Relaxed point defects in In5As3Se3 (Pmm2)

Each is one defect in a periodic cell, named by the atoms that it adds and removes. Nearby atoms may have rearranged, and its site needn't be the most stable one. Unless it was free, the lattice is the bulk crystal's, which may come from another functional.

Se in place of one In atom (As15In24Se16, charge +2, atomic moments summing to 0.6 μB), relaxed in r2SCAN+rVV10:
55
Lattice="8.4422 0 -5.9926 0 12.622 0 4.2211 0 11.9853" pbc="T T T"
As 6.341 0.033 -4.428
Se 6.313 8.151 -4.376
Se 6.017 4.573 -4.173
In 6.286 2.253 -3.011
In 6.319 10.43 -3.031
As 8.5 2.193 -1.584
Se 4.865 6.28 -1.534
As 4.229 10.412 -1.475
As 8.458 10.391 -1.506
As 4.242 2.182 -1.414
Se 9.358 6.308 -1.398
In 8.431 0.008 -0.096
In 4.299 8.238 -0.021
In 4.232 12.594 -0.029
In 0.023 0.026 0.066
In 8.578 4.157 0.117
In 4.347 4.35 0.065
In 8.55 8.392 0.179
As 2.156 0.009 1.54
As 6.353 0.006 1.5
As 10.535 12.611 1.472
Se 2.14 8.151 1.565
Se 6.494 4.438 1.666
Se 2.339 4.511 1.651
Se 6.39 8.183 1.673
Se 10.545 4.391 1.823
Se 10.554 8.234 1.869
In 2.213 2.272 2.883
In 2.126 10.417 2.934
In 6.416 2.17 3.001
In 6.391 10.466 2.995
In 10.523 2.072 3.052
In 10.535 10.561 3.099
As 4.259 2.163 4.504
Se 7.891 6.312 4.453
As 4.231 10.411 4.497
As 8.45 2.169 4.617
Se 3.35 6.312 4.62
As 8.424 10.454 4.618
Se 12.295 4.282 5.852
In 8.331 4.374 6.042
In 8.376 8.241 6.028
In 12.645 8.206 6.004
In 4.243 12.606 5.969
In 8.423 0.002 6.069
In 4.114 4.169 6.154
In 4.128 8.412 6.179
As 6.295 0.03 7.578
Se 6.218 4.508 7.674
Se 6.263 8.171 7.709
In 6.397 2.248 9
In 6.309 10.463 9.024
Se 4.079 6.123 10.378
As 4.242 2.213 10.503
As 4.221 10.445 10.586

In in place of one Se atom (As15In26Se14, charge +1), relaxed in r2SCAN+rVV10:
55
Lattice="8.4422 0 -5.9926 0 12.622 0 4.2211 0 11.9853" pbc="T T T"
Se 6.325 8.326 -4.478
As 6.398 12.617 -4.369
In 6.415 2.156 -2.873
In 6.417 10.452 -2.874
In 7.064 6.27 -2.53
Se 4.326 6.301 -1.537
As 4.217 2.182 -1.443
As 4.217 10.429 -1.446
As 8.478 2.433 -1.279
As 8.478 10.176 -1.282
In 0.096 4.321 -0.035
In 0.088 8.276 -0.036
In 4.167 12.615 0.018
In 8.469 12.616 -0.035
In 4.267 4.294 0.11
In 4.262 8.316 0.102
In 0.057 12.614 0.055
In 8.543 4.834 0.212
In 8.545 7.801 0.253
As 6.331 12.618 1.471
As 10.581 12.619 1.501
As 2.111 12.615 1.648
Se 2.122 4.448 1.674
Se 6.317 4.467 1.745
Se 2.117 8.163 1.667
Se 10.672 4.438 1.815
Se 6.296 8.158 1.758
Se 10.685 8.19 1.831
In 6.351 2.141 2.974
In 10.573 2.134 3.007
In 6.345 10.477 2.981
In 10.576 10.491 3.022
In 2.087 2.211 3.087
In 2.089 10.396 3.086
Se 8.484 6.315 4.359
As 8.452 2.126 4.528
As 4.258 2.196 4.545
Se 3.763 6.309 4.501
As 8.451 10.495 4.534
As 4.253 10.421 4.552
In 8.345 4.332 5.91
In 8.351 8.289 5.926
In 4.258 -0.001 5.964
In 8.5 0 6.059
In 4.216 4.347 6.055
In 4.213 8.27 6.059
As 6.355 0.001 7.522
Se 10.536 4.264 7.488
Se 6.357 4.471 7.64
Se 6.355 8.152 7.646
In 6.345 2.186 8.97
In 6.344 10.437 8.97
Se 4.353 6.297 10.39
As 4.254 2.132 10.533
As 4.258 10.472 10.541

In in place of one Se atom (As15In26Se14, charge +3), relaxed in r2SCAN+rVV10:
55
Lattice="8.4422 0 -5.9926 0 12.622 0 4.2211 0 11.9853" pbc="T T T"
As 6.352 12.616 -4.484
Se 6.416 4.43 -4.295
Se 6.427 8.167 -4.271
In 6.343 2.118 -2.968
In 6.337 10.493 -2.968
In 6.936 6.283 -2.115
As 4.219 2.171 -1.461
As 8.481 2.177 -1.483
Se 4.294 6.297 -1.533
As 4.221 10.427 -1.453
As 8.483 10.453 -1.494
In 0.107 4.355 0.002
In 0.109 8.254 0.01
In 4.24 12.614 0.005
In 8.478 0.004 0.061
In 4.24 4.247 0.12
In 8.423 4.277 0.068
In 4.244 8.347 0.12
In 8.44 8.428 0.147
As 2.114 12.62 1.516
As 10.59 0 1.562
Se 10.517 4.497 1.646
As 6.348 12.614 1.551
Se 2.142 4.461 1.709
Se 6.351 4.479 1.696
Se 6.346 8.127 1.721
Se 10.543 8.127 1.682
Se 2.144 8.157 1.711
In 2.178 2.161 2.991
In 6.369 2.164 3.043
In 10.539 2.207 3.001
In 10.551 10.426 3.018
In 2.191 10.456 2.991
In 6.373 10.45 3.058
Se 3.922 6.302 4.414
Se 8.632 6.304 4.448
As 4.25 2.181 4.562
As 8.469 2.199 4.586
As 4.252 10.421 4.575
As 8.479 10.411 4.601
In 4.213 4.362 6.015
In 8.375 4.38 6.045
In 4.226 8.234 6.021
In 4.249 12.618 5.998
In 8.44 12.62 6.001
In 8.391 8.222 6.056
As 6.347 12.615 7.54
Se 6.307 4.474 7.676
Se 6.318 8.132 7.684
In 6.32 2.181 8.981
In 6.325 10.427 8.983
Se 4.5 6.307 10.394
As 4.216 2.194 10.525
As 4.226 10.419 10.537
In 4.239 12.619 11.95

In in place of one Se atom (As15In26Se14, charge +5), relaxed in r2SCAN+rVV10:
55
Lattice="8.4422 0 -5.9926 0 12.622 0 4.2211 0 11.9853" pbc="T T T"
In 8.238 4.199 -5.797
In 8.217 8.415 -5.79
Se 6.283 4.435 -4.081
Se 6.271 8.179 -4.067
In 6.255 2.073 -2.916
In 6.227 10.55 -2.922
As 8.423 2.147 -1.469
Se 3.711 6.299 -1.538
As 8.398 10.487 -1.478
As 4.162 2.166 -1.382
As 4.148 10.426 -1.372
In 8.503 4.246 0.045
In 4.256 4.379 0.005
In 4.237 8.213 0.019
In 8.455 0.004 0.086
In 8.466 8.441 0.106
In 4.194 12.611 0.054
As 2.054 12.618 1.514
As 10.605 12.62 1.515
As 6.323 0.001 1.551
Se 6.384 4.54 1.602
Se 10.585 4.468 1.629
Se 6.353 8.079 1.645
Se 10.572 8.162 1.64
Se 2.006 4.45 1.695
Se 1.975 8.156 1.715
In 2.088 2.121 3.013
In 6.343 2.22 2.954
In 10.551 2.164 2.978
In 6.329 10.415 2.969
In 2.073 10.495 3.017
In 10.545 10.462 2.999
In 1.491 6.287 3.88
Se 4.162 6.317 4.384
As 4.23 2.184 4.478
As 8.441 2.2 4.509
As 8.431 10.409 4.526
As 4.213 10.454 4.487
Se 9.318 6.306 4.597
Se 11.731 6.31 4.616
In 12.637 0 5.949
In 4.264 0.01 5.954
In 8.392 0 5.965
In 4.255 4.264 6.024
In 4.232 8.372 6.023
In 8.548 4.204 6.166
In 8.53 8.394 6.181
As 6.319 0 7.546
As 10.516 0.001 7.481
Se 6.355 4.511 7.612
Se 6.324 8.111 7.621
In 6.346 2.215 8.979
In 6.335 10.41 8.982
As 4.212 2.217 10.507
As 4.212 10.403 10.523

In in place of one Se atom (As15In26Se14, charge -1), relaxed in r2SCAN+rVV10:
55
Lattice="8.4422 0 -5.9926 0 12.622 0 4.2211 0 11.9853" pbc="T T T"
As 6.355 0.004 -4.419
Se 6.346 4.407 -4.356
Se 6.312 8.217 -4.367
In 6.416 2.163 -2.922
In 6.402 10.453 -2.932
In 8.678 6.308 -2.479
As 4.235 2.195 -1.455
Se 4.765 6.313 -1.502
As 4.227 10.441 -1.458
As 8.454 2.326 -1.315
As 8.436 10.249 -1.321
In 8.427 12.6 -0.176
In 4.217 0.006 0.014
In 0.008 4.315 -0.004
In 4.353 4.337 0.073
In 8.466 4.736 0.056
In 8.443 7.857 0.083
In 4.343 8.295 0.062
In 0.043 12.617 0.063
As 6.36 0.005 1.502
As 10.48 0.003 1.511
Se 2.147 4.383 1.595
Se 2.139 8.234 1.585
As 2.137 12.62 1.603
Se 6.307 4.428 1.81
Se 10.594 4.417 1.834
Se 6.297 8.207 1.807
Se 10.579 8.215 1.828
In 6.331 2.137 3.016
In 10.54 2.125 3.022
In 6.31 10.497 3.016
In 10.531 10.504 3.023
In 2.067 2.174 3.085
In 2.051 10.436 3.079
Se 8.259 6.311 4.44
Se 3.629 6.309 4.536
As 4.22 2.179 4.574
As 8.436 2.156 4.576
As 4.205 10.443 4.576
As 8.42 10.479 4.57
In 4.184 0 6.03
In 8.447 0.004 6.05
In 8.419 4.341 6.023
In 8.396 8.292 6.012
In 12.652 8.285 5.994
In 4.121 4.322 6.094
In 4.113 8.299 6.094
As 6.315 0.002 7.556
Se 6.308 4.453 7.645
Se 6.298 8.177 7.648
In 6.333 2.193 9.007
In 6.318 10.435 9.014
Se 4.314 6.302 10.424
As 4.226 2.135 10.548
As 4.211 10.472 10.557

In in place of one Se atom (As15In26Se14, charge +2, atomic moments summing to 0.6 μB), relaxed in r2SCAN+rVV10:
55
Lattice="8.4422 0 -5.9926 0 12.622 0 4.2211 0 11.9853" pbc="T T T"
As 6.343 12.603 -4.49
Se 6.425 4.444 -4.269
Se 6.437 8.144 -4.237
In 6.372 2.111 -2.979
In 6.381 10.483 -2.959
In 7.029 6.275 -1.925
As 8.5 2.092 -1.497
As 4.237 2.183 -1.473
Se 4.367 6.314 -1.49
As 4.239 10.421 -1.462
As 8.496 10.494 -1.463
In 8.361 4.268 -0.073
In 0.094 4.354 0.016
In 0.09 8.258 0.028
In 8.371 8.296 -0.039
In 4.259 12.616 -0.019
In 4.256 4.246 0.135
In 8.487 12.613 0.072
In 4.262 8.37 0.161
As 2.126 -0.001 1.477
As 6.348 0 1.557
As 10.583 0.009 1.596
Se 10.456 4.478 1.576
Se 10.48 8.151 1.618
Se 2.144 4.447 1.708
Se 6.36 4.449 1.704
Se 2.136 8.184 1.718
Se 6.346 8.168 1.743
In 2.182 2.138 2.983
In 6.365 2.164 3.049
In 10.528 2.241 2.991
In 10.531 10.4 2.997
In 2.168 10.49 3.001
In 6.361 10.457 3.059
Se 3.97 6.318 4.415
Se 8.654 6.307 4.469
As 4.246 2.181 4.566
As 8.468 2.201 4.592
As 4.241 10.448 4.577
As 8.47 10.409 4.602
In 4.226 0.004 6.017
In 4.19 4.367 6.011
In 4.186 8.262 6.027
In 8.436 12.616 5.997
In 8.402 4.376 6.063
In 8.407 8.229 6.075
As 6.342 12.618 7.543
Se 6.301 4.467 7.666
Se 6.304 8.153 7.673
In 6.326 2.183 8.987
In 6.326 10.434 9
Se 4.523 6.311 10.415
As 4.209 2.204 10.518
As 4.208 10.412 10.53
In 4.224 12.62 11.939

In in place of one Se atom (As15In26Se14, charge +4, atomic moments summing to 0.6 μB), relaxed in r2SCAN+rVV10:
55
Lattice="8.4422 0 -5.9926 0 12.622 0 4.2211 0 11.9853" pbc="T T T"
In 8.196 8.435 -5.816
As 6.32 12.612 -4.458
Se 6.305 4.419 -4.098
Se 6.264 8.199 -4.083
In 6.341 2.07 -2.874
In 6.304 10.542 -2.851
Se 3.729 6.319 -1.542
As 4.187 2.138 -1.403
As 4.157 10.452 -1.371
As 8.42 2.319 -1.319
As 8.376 10.292 -1.292
In 8.432 0 0.045
In 4.302 4.362 -0.049
In 8.496 4.705 -0.033
In 4.216 8.244 0.027
In 8.366 7.973 0.13
In 4.152 12.616 0.099
As 6.315 0.02 1.547
As 10.582 0.005 1.487
Se 2.046 4.309 1.55
Se 6.344 4.548 1.615
Se 10.603 4.486 1.621
Se 10.585 8.165 1.648
As 2.015 12.59 1.585
Se 6.217 8.102 1.75
Se 1.967 8.2 1.661
In 6.337 2.243 2.935
In 10.525 2.181 2.922
In 6.298 10.442 2.967
In 10.535 10.461 2.951
In 2.017 2.1 3.086
In 1.982 10.467 3.116
In 1.705 6.16 3.625
Se 4.309 6.32 4.416
As 4.226 2.194 4.47
As 8.441 2.201 4.502
As 8.428 10.442 4.503
As 4.191 10.465 4.498
Se 9.31 6.318 4.602
Se 11.724 6.32 4.606
In 4.253 0.025 5.948
In 8.42 0.009 5.983
In 12.637 -0.001 5.963
In 4.264 4.258 6.044
In 4.224 8.386 6.043
In 12.441 4.178 6.131
In 8.559 4.201 6.164
In 8.529 8.439 6.167
As 6.319 0.005 7.53
Se 6.378 4.501 7.623
Se 6.342 8.137 7.621
In 6.358 2.203 8.982
In 6.346 10.43 8.988
As 4.19 2.186 10.467
As 4.198 10.424 10.5

In in place of one As atom (As14In26Se15, charge -2), relaxed in r2SCAN+rVV10:
55
Lattice="8.4422 0 -5.9926 0 12.622 0 4.2211 0 11.9853" pbc="T T T"
Se 6.391 4.448 -4.367
Se 6.384 8.187 -4.358
In 6.38 2.184 -3.011
In 6.371 10.45 -3.004
Se 4.29 6.317 -1.559
As 4.283 2.194 -1.477
Se 8.416 6.307 -1.526
As 4.277 10.441 -1.464
As 8.449 2.227 -1.408
As 8.432 10.374 -1.388
In 4.263 0.014 0.011
In 4.19 4.348 0.029
In 0.052 4.358 -0.017
In 0.048 8.269 -0.009
In 4.184 8.282 0.036
In 8.495 12.616 -0.032
In 8.356 4.357 0.084
In 8.345 8.243 0.1
As 6.415 -0.001 1.529
As 10.567 0.005 1.546
In 2.12 12.606 1.592
Se 6.26 4.44 1.727
Se 10.52 4.462 1.656
Se 2.103 4.563 1.667
Se 2.099 8.063 1.673
Se 6.248 8.175 1.74
Se 10.508 8.167 1.675
In 6.295 2.15 3.035
In 10.538 2.208 2.98
In 2.113 2.264 2.988
In 2.106 10.35 3.024
In 10.529 10.426 2.986
In 6.283 10.47 3.035
As 8.436 2.189 4.544
Se 4.244 6.31 4.511
Se 8.427 6.316 4.454
As 8.424 10.436 4.549
As 4.209 2.23 4.607
As 4.211 10.37 4.63
In 8.399 0.002 5.996
In 12.654 0.004 5.985
In 8.473 4.346 6.043
In 4.205 12.617 5.969
In 4.278 4.353 6.11
In 4.273 8.247 6.137
In 8.464 8.28 6.052
As 6.294 0.002 7.53
As 10.499 0.005 7.497
Se 6.401 4.446 7.72
Se 6.4 8.174 7.743
In 6.355 2.16 9.033
In 6.351 10.468 9.041
Se 4.219 6.316 10.364
As 4.192 2.191 10.493
As 4.184 10.436 10.497

In in place of one As atom (As14In26Se15, charge -1, atomic moments summing to 0.6 μB), relaxed in r2SCAN+rVV10:
55
Lattice="8.4422 0 -5.9926 0 12.622 0 4.2211 0 11.9853" pbc="T T T"
As 6.413 0.004 -4.483
Se 6.379 4.446 -4.376
Se 6.375 8.183 -4.362
In 6.404 2.197 -3.012
In 6.403 10.433 -3.004
As 4.273 2.23 -1.508
Se 4.295 6.315 -1.546
Se 8.431 6.308 -1.505
As 4.274 10.403 -1.499
As 8.431 2.24 -1.364
As 8.424 10.364 -1.349
In 4.168 0.009 -0.14
In 0.055 4.374 0.001
In 0.053 8.257 0.014
In 8.402 12.616 -0.01
In 4.201 4.359 0.055
In 8.365 4.377 0.121
In 8.359 8.226 0.137
In 4.197 8.27 0.059
As 10.526 0.001 1.537
As 6.263 12.62 1.522
Se 10.532 4.46 1.689
Se 2.103 4.566 1.684
Se 2.105 8.063 1.691
Se 10.524 8.165 1.71
In 2.122 12.609 1.669
Se 6.262 4.442 1.753
Se 6.253 8.173 1.764
In 6.28 2.147 3.041
In 10.529 2.191 2.979
In 2.09 2.296 3.037
In 10.523 10.438 2.991
In 6.272 10.471 3.045
In 2.095 10.321 3.07
Se 8.447 6.315 4.424
As 8.435 2.175 4.543
Se 4.223 6.31 4.49
As 4.205 2.231 4.622
As 4.213 10.371 4.649
As 8.425 10.447 4.552
In 8.478 0.002 6.005
In 8.465 4.353 6.017
In 8.459 8.268 6.031
In 4.197 12.62 5.979
In 4.256 4.371 6.104
In 4.256 8.229 6.132
As 6.336 0.003 7.511
Se 6.395 4.473 7.691
Se 6.396 8.149 7.718
In 6.364 2.188 8.977
In 6.362 10.443 8.986
Se 4.233 6.32 10.372
As 4.22 2.223 10.469
As 4.217 10.409 10.479
In 4.275 0.009 11.843

Se in place of one As atom (As29In50Se31, charge +1), relaxed in r2SCAN+rVV10:
110
Lattice="8.4422 0 -11.9853 8.4422 12.622 0 8.4422 -12.622 5.9926" pbc="T T T"
As 10.534 -0.025 -10.448
Se 10.538 4.436 -10.287
Se 14.772 4.434 -10.29
Se 14.774 8.174 -10.303
In 10.569 -2.196 -8.965
In 14.78 -2.187 -8.972
In 10.641 2.161 -9.033
In 14.776 2.169 -8.972
In 14.759 10.425 -8.966
Se 12.667 -6.321 -7.548
Se 12.655 6.307 -7.549
Se 16.877 6.309 -7.549
As 8.443 -2.204 -7.444
As 12.672 -2.205 -7.425
As 16.888 -2.193 -7.428
Se 8.441 2.178 -7.431
As 12.664 2.184 -7.406
As 16.88 2.19 -7.423
As 21.105 2.186 -7.426
As 12.655 10.418 -7.429
In 16.883 -8.27 -5.957
In 12.678 -0.023 -5.996
In 16.886 -0.004 -5.997
In 21.099 -0.007 -6.003
In 12.653 -8.266 -5.939
In 12.665 -4.377 -5.936
In 16.884 -4.365 -5.946
In 21.106 -4.372 -5.945
In 8.44 -0.099 -5.922
In 8.443 4.439 -5.866
In 12.687 4.371 -5.935
In 16.889 4.361 -5.937
In 16.885 8.246 -5.931
In 12.662 8.251 -5.935
As 18.998 -0.008 -4.451
As 23.228 -0.028 -4.458
As 6.31 0.004 -4.442
As 10.571 0.005 -4.444
As 14.78 -0.006 -4.447
Se 14.787 -8.188 -4.295
Se 10.554 -4.441 -4.307
Se 14.778 -4.447 -4.31
Se 18.995 -4.446 -4.314
Se 6.325 4.409 -4.308
Se 10.562 4.411 -4.307
Se 14.781 4.436 -4.299
Se 18.997 4.433 -4.297
Se 10.547 8.168 -4.314
Se 14.773 8.18 -4.306
In 14.683 -10.464 -3.043
In 6.33 -2.188 -2.967
In 10.548 -2.187 -2.971
In 14.768 -2.185 -2.98
In 18.99 -2.186 -2.986
In 14.78 2.17 -2.974
In 18.992 2.167 -2.98
In 10.551 10.43 -2.979
In 6.335 2.162 -2.944
In 10.557 2.162 -2.944
Se 8.445 -6.322 -1.558
Se 12.676 -6.313 -1.559
Se 16.89 -6.338 -1.569
Se 8.438 6.3 -1.554
Se 12.659 6.3 -1.56
As 12.662 -10.438 -1.414
As 4.216 -2.198 -1.432
As 8.44 -2.197 -1.43
As 12.661 -2.192 -1.437
As 16.882 -2.199 -1.444
As 4.21 2.188 -1.426
As 8.446 2.184 -1.416
As 12.676 2.186 -1.424
As 16.89 2.183 -1.429
As 8.442 10.417 -1.438
In 16.883 -4.362 0.043
In 4.223 -0.008 -0.001
In 8.441 -0.013 0.009
In 12.661 -0.009 0.002
In 16.88 -0.012 -0.004
In 21.09 -0.023 -0.004
In 8.436 -8.265 0.056
In 12.642 -8.249 0.053
In 8.443 -4.377 0.053
In 12.658 -4.363 0.051
In 4.23 4.363 0.057
In 8.447 4.362 0.065
In 12.664 4.361 0.061
In 8.444 8.249 0.053
In 12.668 8.246 0.051
As 6.326 -0.009 1.547
As 10.554 -0.008 1.547
As 14.774 -0.014 1.541
As 18.99 -0.014 1.544
Se 10.55 -8.187 1.692
Se 6.333 -4.446 1.685
Se 10.555 -4.445 1.686
Se 14.777 -4.45 1.674
Se 10.555 4.433 1.694
Se 14.774 4.433 1.692
Se 10.556 8.176 1.683
In 10.553 -10.456 3.008
In 10.556 -2.184 3.017
In 14.774 -2.189 3.011
In 10.548 2.169 3.017
In 14.765 2.165 3.006
Se 8.437 -6.317 4.434
Se 12.651 -6.323 4.433
As 8.439 -10.437 4.544
As 12.669 -2.2 4.558
In 16.881 -0.005 5.962

As in place of one Se atom (As31In50Se29, charge -1), relaxed in r2SCAN+rVV10:
110
Lattice="8.4422 0 -11.9853 8.4422 12.622 0 8.4422 -12.622 5.9926" pbc="T T T"
As 10.558 0.056 -10.418
Se 14.789 4.443 -10.311
Se 14.781 8.217 -10.299
As 10.566 4.699 -10.11
In 10.561 2.342 -9.063
In 10.556 -2.124 -8.974
In 14.775 -2.139 -8.969
In 14.761 2.214 -8.958
In 14.783 10.479 -8.972
Se 12.655 -6.297 -7.541
Se 12.691 6.329 -7.526
Se 16.887 6.332 -7.536
As 8.449 -2.165 -7.422
As 12.665 -2.169 -7.422
As 16.888 -2.16 -7.428
As 8.479 2.191 -7.436
As 12.641 2.191 -7.432
As 16.884 2.208 -7.424
As 21.11 2.21 -7.429
As 12.672 10.454 -7.423
In 16.908 -12.566 -5.996
In 16.888 -4.355 -5.97
In 21.121 -4.363 -5.969
In 8.442 0.028 -5.99
In 12.667 0.024 -5.992
In 16.888 0.024 -5.988
In 21.122 0.024 -5.988
In 12.689 -8.247 -5.928
In 12.675 -4.343 -5.942
In 8.45 4.352 -5.947
In 12.673 4.351 -5.943
In 16.89 4.377 -5.933
In 12.675 8.282 -5.929
In 16.894 8.287 -5.938
In 17.05 -8.194 -5.83
As 6.336 0.026 -4.438
As 10.557 0.016 -4.442
As 14.778 0.017 -4.441
As 19.005 0.03 -4.45
As 23.233 0.033 -4.446
Se 14.779 -8.175 -4.324
Se 10.566 -4.406 -4.304
Se 14.788 -4.411 -4.312
Se 19.007 -4.393 -4.333
Se 10.562 4.446 -4.304
Se 6.347 4.45 -4.307
Se 14.781 4.45 -4.299
Se 19.001 4.457 -4.309
Se 10.565 8.218 -4.296
Se 14.789 8.222 -4.297
In 14.799 -10.407 -2.968
In 14.788 -2.158 -2.971
In 6.334 -2.142 -2.961
In 10.559 -2.149 -2.964
In 19.008 -2.146 -2.984
In 6.317 2.199 -2.953
In 10.557 2.191 -2.967
In 14.782 2.192 -2.967
In 19.009 2.201 -2.973
In 10.559 10.477 -2.962
Se 8.448 -6.292 -1.543
Se 12.684 -6.291 -1.545
Se 16.901 -6.291 -1.538
Se 8.5 6.334 -1.542
Se 12.672 6.337 -1.544
As 12.678 -10.415 -1.433
As 4.226 -2.154 -1.419
As 8.448 -2.164 -1.421
As 12.676 -2.169 -1.428
As 16.902 -2.173 -1.431
As 8.448 2.214 -1.432
As 12.671 2.211 -1.425
As 16.896 2.209 -1.429
As 4.227 2.262 -1.406
As 8.449 10.468 -1.42
In 12.667 -12.601 0.009
In 8.434 0.029 0.011
In 12.67 0.02 0.011
In 16.892 0.016 0.006
In 4.204 0.056 -0.003
In 8.458 -8.244 0.066
In 12.675 -8.248 0.061
In 8.448 -4.34 0.062
In 12.67 -4.342 0.06
In 16.894 -4.344 0.064
In 8.432 4.381 0.068
In 12.673 4.385 0.064
In 8.448 8.287 0.059
In 12.663 8.291 0.059
In 4.074 4.426 0.16
As 6.322 0.032 1.548
As 10.553 0.019 1.545
As 14.782 0.026 1.551
As 18.999 0.025 1.553
Se 10.567 -8.174 1.69
Se 6.334 -4.406 1.688
Se 10.561 -4.416 1.69
Se 14.782 -4.402 1.691
Se 10.565 4.449 1.687
Se 14.785 4.452 1.69
Se 10.558 8.221 1.694
In 10.56 -2.153 3.024
In 14.784 -2.145 3.029
In 10.555 2.193 3.024
In 14.801 2.197 3.042
In 10.559 -10.43 3.052
Se 8.389 -6.306 4.43
Se 12.795 -6.313 4.439
As 8.451 -10.358 4.588
As 12.67 -2.165 4.564
